Relaxed crystal structures

CrFe3B2 (Fmm2), relaxed in r2SCAN:
{"group": "Fmm2", "cell": {"a": 4.225, "b": 7.243, "c": 7.203}, "sites": [["Cr", "4a", 0, 0, 0], ["Fe", "4a", 0, 0, 0.3356], ["Fe", "8c", 0, 0.1675, 0.6688], ["B", "8b", 0.25, 0.25, 0.42]]}
